Relaxed structures: F-43m GaP(111)B on R-3m Sb2Te3(0001)

4 cells of GaP(111)B on 3 of Sb2Te3(0001), with [1-10] along [10-10]; the film is strained by −3.5% and −3.5% in the plane and +1.7% along its normal. The learned potential PET-MAD placed the film on the substrate, for up to three pairs of terminations. DFT then relaxed up to 6 Å on each side of the interface, with the rest of the substrate held and the rest of the film rigid, and the same atoms of each slab alone.

The interface (32 Ga, 32 P, 18 Sb and 27 Te atoms), relaxed in r2SCAN+rVV10:
109
Lattice="0 7.4168 0 -6.4231 -3.7084 0 0 0 69.12" pbc="T T F"
Te -4.277 0 7.371
Te -6.418 3.709 7.371
Te -2.136 3.709 7.371
Sb -4.278 -2.469 9.062
Sb -6.419 1.239 9.062
Sb -2.137 1.239 9.062
Te -6.421 -1.234 11.034
Te -2.139 -1.234 11.034
Te -4.28 2.474 11.034
Sb -4.282 0 13.002
Sb 0 0 13.002
Sb -2.141 3.708 13.002
Te -4.282 -2.472 14.703
Te -2.141 1.236 14.703
Te 0 4.944 14.703
Te -2.141 -1.236 17.732
Te -4.282 2.472 17.732
Te 0 2.472 17.732
Sb -4.282 0 19.433
Sb 0 0 19.433
Sb -2.141 3.708 19.433
Te -4.282 -2.472 21.407
Te -2.141 1.236 21.407
Te 0 4.944 21.407
Sb -2.141 -1.236 23.381
Sb -4.282 2.472 23.381
Sb 0 2.472 23.381
Te -4.282 0 25.082
Te 0 0 25.082
Te -2.141 3.708 25.082
Te -4.282 -2.472 28.111
Te -2.141 1.236 28.111
Te 0 4.944 28.111
Sb -2.141 -1.236 29.812
Sb -4.282 2.472 29.812
Sb 0 2.472 29.812
Te -4.3 0.006 31.826
Te -0.007 0.01 31.798
Te -2.119 3.691 31.79
Sb -2.296 1.136 33.749
Sb -4.177 4.899 33.783
Sb -0.025 5.069 33.78
Te -6.39 -1.242 35.333
Te -4.292 2.48 35.519
Te -2.167 -1.238 35.574
Ga -5.82 -1.082 37.916
P -1.462 6.344 39.053
P -4.764 0.656 39.17
P -1.372 2.635 39.239
P -4.761 4.604 39.175
Ga -3.644 2.628 39.669
Ga -3.501 -1.08 40.124
Ga -0.465 0.679 40.157
Ga -0.468 4.586 40.157
P -3.627 2.633 42.197
P -3.609 -1.074 42.449
P -0.413 0.769 42.473
P -0.413 4.501 42.472
Ga -5.759 -1.076 43.249
Ga -2.577 0.817 43.233
Ga -5.715 2.633 43.243
Ga -2.577 4.447 43.232
P -5.762 -1.073 45.591
P -2.55 0.781 45.591
P -5.762 2.635 45.591
P -2.55 4.489 45.591
Ga -4.691 0.781 46.436
Ga -1.48 2.635 46.436
Ga -4.691 4.489 46.436
Ga -1.48 6.344 46.436
P -4.691 0.781 48.783
P -1.48 2.635 48.783
P -4.691 4.489 48.783
P -1.48 6.343 48.783
Ga -3.621 -1.073 49.628
Ga -0.409 0.781 49.628
Ga -3.621 2.635 49.628
Ga -0.409 4.489 49.628
P -3.621 -1.073 51.975
P -0.409 0.781 51.975
P -3.621 2.635 51.975
P -0.409 4.489 51.975
Ga -5.762 -1.073 52.82
Ga -2.55 0.781 52.82
Ga -5.762 2.635 52.82
Ga -2.55 4.489 52.82
P -5.762 -1.073 55.167
P -2.55 0.781 55.167
P -5.762 2.635 55.167
P -2.55 4.489 55.167
Ga -4.691 0.781 56.012
Ga -1.48 2.635 56.012
Ga -4.691 4.489 56.012
Ga -1.48 6.344 56.012
P -1.487 2.645 58.341
P -4.68 4.489 58.34
P -1.486 6.334 58.342
P -4.692 0.78 58.374
Ga -0.408 0.781 59.13
Ga -3.615 -1.085 59.235
Ga -3.615 2.645 59.231
Ga -0.423 4.489 59.234
P -0.412 0.777 61.528
P -3.469 -1.346 61.617
P -3.468 2.901 61.611
P -0.719 4.486 61.616
Ga -5.684 -0.939 61.735
Ga -2.712 0.778 61.733
Ga -5.683 2.494 61.735

The strained slab of F-43m GaP(111)B alone (32 Ga and 32 P atoms), relaxed in r2SCAN+rVV10:
64
Lattice="0 7.4168 0 -6.4231 -3.7084 0 0 0 38.4" pbc="T T F"
Ga -5.757 -1.08 7.356
P -1.475 6.339 8.313
P -4.741 0.681 8.565
P -1.366 2.63 8.567
P -4.74 4.578 8.568
Ga -3.616 2.629 9.049
Ga -3.46 -1.078 9.461
Ga -0.482 0.642 9.462
Ga -0.482 4.619 9.46
P -3.618 2.63 11.546
P -3.61 -1.078 11.78
P -0.411 0.768 11.781
P -0.411 4.492 11.78
Ga -5.759 -1.078 12.57
Ga -2.567 0.81 12.561
Ga -5.72 2.63 12.561
Ga -2.567 4.45 12.56
P -5.762 -1.079 14.911
P -2.551 0.775 14.911
P -5.762 2.629 14.911
P -2.551 4.484 14.911
Ga -4.691 0.775 15.756
Ga -1.48 2.63 15.756
Ga -4.691 4.484 15.756
Ga -1.48 6.338 15.756
P -4.692 0.775 18.103
P -1.48 2.63 18.103
P -4.692 4.484 18.103
P -1.48 6.338 18.103
Ga -3.621 -1.079 18.948
Ga -0.409 0.775 18.948
Ga -3.621 2.63 18.948
Ga -0.409 4.484 18.948
P -3.621 -1.079 21.295
P -0.41 0.775 21.295
P -3.621 2.63 21.295
P -0.41 4.484 21.295
Ga -5.762 -1.079 22.14
Ga -2.55 0.775 22.14
Ga -5.762 2.63 22.14
Ga -2.55 4.484 22.14
P -5.762 -1.079 24.487
P -2.551 0.775 24.487
P -5.762 2.629 24.487
P -2.551 4.484 24.487
Ga -4.691 0.775 25.332
Ga -1.48 2.63 25.332
Ga -4.691 4.484 25.332
Ga -1.48 6.338 25.332
P -4.692 0.774 27.694
P -1.487 2.639 27.661
P -4.68 4.484 27.66
P -1.487 6.328 27.662
Ga -0.408 0.775 28.45
Ga -3.616 -1.091 28.555
Ga -3.615 2.639 28.551
Ga -0.423 4.484 28.554
P -0.412 0.771 30.848
P -3.469 -1.352 30.937
P -3.469 2.895 30.931
P -0.719 4.481 30.936
Ga -5.684 -0.944 31.055
Ga -2.712 0.772 31.053
Ga -5.683 2.488 31.055

The interface (32 Ga, 32 P, 18 Sb and 27 Te atoms), relaxed in r2SCAN+rVV10:
109
Lattice="0 7.4168 0 -6.4231 -3.7084 0 0 0 69.12" pbc="T T F"
Te -4.277 0 6.692
Te -6.418 3.709 6.692
Te -2.136 3.709 6.692
Sb -4.278 -2.469 8.383
Sb -6.419 1.239 8.383
Sb -2.137 1.239 8.383
Te -6.421 -1.234 10.355
Te -2.139 -1.234 10.355
Te -4.28 2.474 10.355
Sb -4.282 0 12.323
Sb 0 0 12.323
Sb -2.141 3.708 12.323
Te -4.282 -2.472 14.024
Te -2.141 1.236 14.024
Te 0 4.944 14.024
Te -2.141 -1.236 17.053
Te -4.282 2.472 17.053
Te 0 2.472 17.053
Sb -4.282 0 18.754
Sb 0 0 18.754
Sb -2.141 3.708 18.754
Te -4.282 -2.472 20.728
Te -2.141 1.236 20.728
Te 0 4.944 20.728
Sb -2.141 -1.236 22.701
Sb -4.282 2.472 22.701
Sb 0 2.472 22.701
Te -4.282 0 24.403
Te 0 0 24.403
Te -2.141 3.708 24.403
Te -4.282 -2.472 27.432
Te -2.141 1.236 27.432
Te 0 4.944 27.432
Sb -2.141 -1.236 29.133
Sb -4.282 2.472 29.133
Sb 0 2.472 29.133
Te -4.291 -0.067 31.114
Te -0.052 0.026 31.136
Te -2.088 3.746 31.097
Sb -4.307 -2.369 33.129
Sb -2.064 1.21 33.09
Sb -0.091 4.915 33.15
Te -2.144 -1.203 34.781
Te -0.015 2.459 34.804
Te -4.305 2.482 35.04
P -4.368 -1.264 37.319
P -1.239 4.305 37.31
P -4.45 2.384 37.588
Ga -3.004 0.416 38.245
Ga -0.463 6.343 38.226
Ga -3.331 4.326 38.287
Ga -6.293 -0.817 38.461
P -3.297 0.646 40.614
P -3.312 4.353 40.646
P -0.107 6.215 40.602
P -0.101 2.493 40.712
Ga -5.441 -3.089 41.498
Ga -2.235 -1.204 41.501
Ga -5.439 0.669 41.485
Ga -2.263 2.501 41.5
P -5.45 -3.061 43.844
P -2.238 -1.207 43.844
P -5.45 0.648 43.844
P -2.238 2.502 43.844
Ga -4.379 -1.206 44.689
Ga -1.167 0.648 44.689
Ga -4.379 2.502 44.689
Ga -1.167 4.356 44.689
P -4.379 -1.207 47.036
P -1.168 0.648 47.036
P -4.379 2.502 47.036
P -1.168 4.356 47.036
Ga -3.309 0.648 47.881
Ga -0.097 2.502 47.881
Ga -3.309 4.356 47.881
Ga -0.097 6.21 47.881
P -3.309 0.648 50.228
P -0.097 2.502 50.228
P -3.309 4.356 50.228
P -0.097 6.21 50.228
Ga -5.45 -3.061 51.073
Ga -2.238 -1.206 51.073
Ga -5.45 0.648 51.073
Ga -2.238 2.502 51.073
P -5.45 -3.061 53.42
P -2.238 -1.207 53.42
P -5.45 0.648 53.42
P -2.238 2.502 53.42
Ga -4.379 -1.206 54.265
Ga -1.167 0.648 54.265
Ga -4.379 2.502 54.265
Ga -1.167 4.356 54.265
P -4.458 -1.208 56.623
P -1.13 0.713 56.625
P -4.378 2.501 56.562
P -1.131 4.294 56.623
Ga -3.303 0.631 57.331
Ga -3.303 4.369 57.332
Ga -0.11 6.212 57.333
Ga -0.099 2.506 57.77
P -3.341 0.69 59.653
P -3.341 4.312 59.654
P -0.044 6.207 59.657
Ga -2.239 -1.207 60.012
P -0.103 2.502 60.346
Ga -2.479 2.501 60.841
Ga -5.338 4.156 60.845
Ga -5.334 0.849 60.851
P -4.384 2.505 62.41

The strained slab of F-43m GaP(111)B alone (32 Ga and 32 P atoms), relaxed in r2SCAN+rVV10:
64
Lattice="0 7.4168 0 -6.4231 -3.7084 0 0 0 38.4" pbc="T T F"
P -4.338 -1.274 6.661
P -4.336 2.582 6.662
P -1.252 4.362 6.662
Ga -6.311 -0.838 7.707
Ga -3.728 0.653 7.706
Ga -6.31 2.145 7.707
Ga -3.308 4.363 7.743
P -3.273 0.655 10.013
P -0.117 2.477 10.014
P -0.117 6.249 10.013
P -3.31 4.363 10.065
Ga -5.451 0.655 10.844
Ga -5.437 -3.053 10.879
Ga -2.246 -1.212 10.879
Ga -2.247 2.521 10.879
P -5.453 -3.052 13.217
P -2.241 -1.198 13.217
P -5.453 0.656 13.217
P -2.241 2.51 13.217
Ga -4.382 -1.198 14.062
Ga -1.171 0.656 14.062
Ga -4.382 2.51 14.062
Ga -1.171 4.364 14.062
P -4.382 -1.198 16.409
P -1.171 0.656 16.409
P -4.382 2.51 16.409
P -1.171 4.364 16.409
Ga -3.312 0.656 17.254
Ga -0.1 2.51 17.254
Ga -3.312 4.364 17.254
Ga -0.1 6.219 17.254
P -3.312 0.656 19.601
P -0.1 2.51 19.601
P -3.312 4.364 19.601
P -0.1 6.218 19.601
Ga -5.453 -3.052 20.446
Ga -2.241 -1.198 20.446
Ga -5.453 0.656 20.446
Ga -2.241 2.51 20.446
P -5.453 -3.052 22.793
P -2.241 -1.198 22.793
P -5.453 0.656 22.793
P -2.241 2.51 22.793
Ga -4.382 -1.198 23.638
Ga -1.171 0.656 23.638
Ga -4.382 2.51 23.638
Ga -1.171 4.364 23.638
P -4.381 2.509 25.934
P -4.461 -1.2 25.996
P -1.133 0.721 25.998
P -1.134 4.302 25.996
Ga -3.306 0.64 26.704
Ga -3.306 4.377 26.704
Ga -0.113 6.22 26.706
Ga -0.102 2.514 27.143
P -3.344 0.698 29.026
P -3.344 4.32 29.027
P -0.047 6.215 29.03
Ga -2.242 -1.199 29.385
P -0.106 2.51 29.719
Ga -5.337 0.857 30.223
Ga -2.482 2.509 30.213
Ga -5.341 4.164 30.218
P -4.387 2.513 31.783
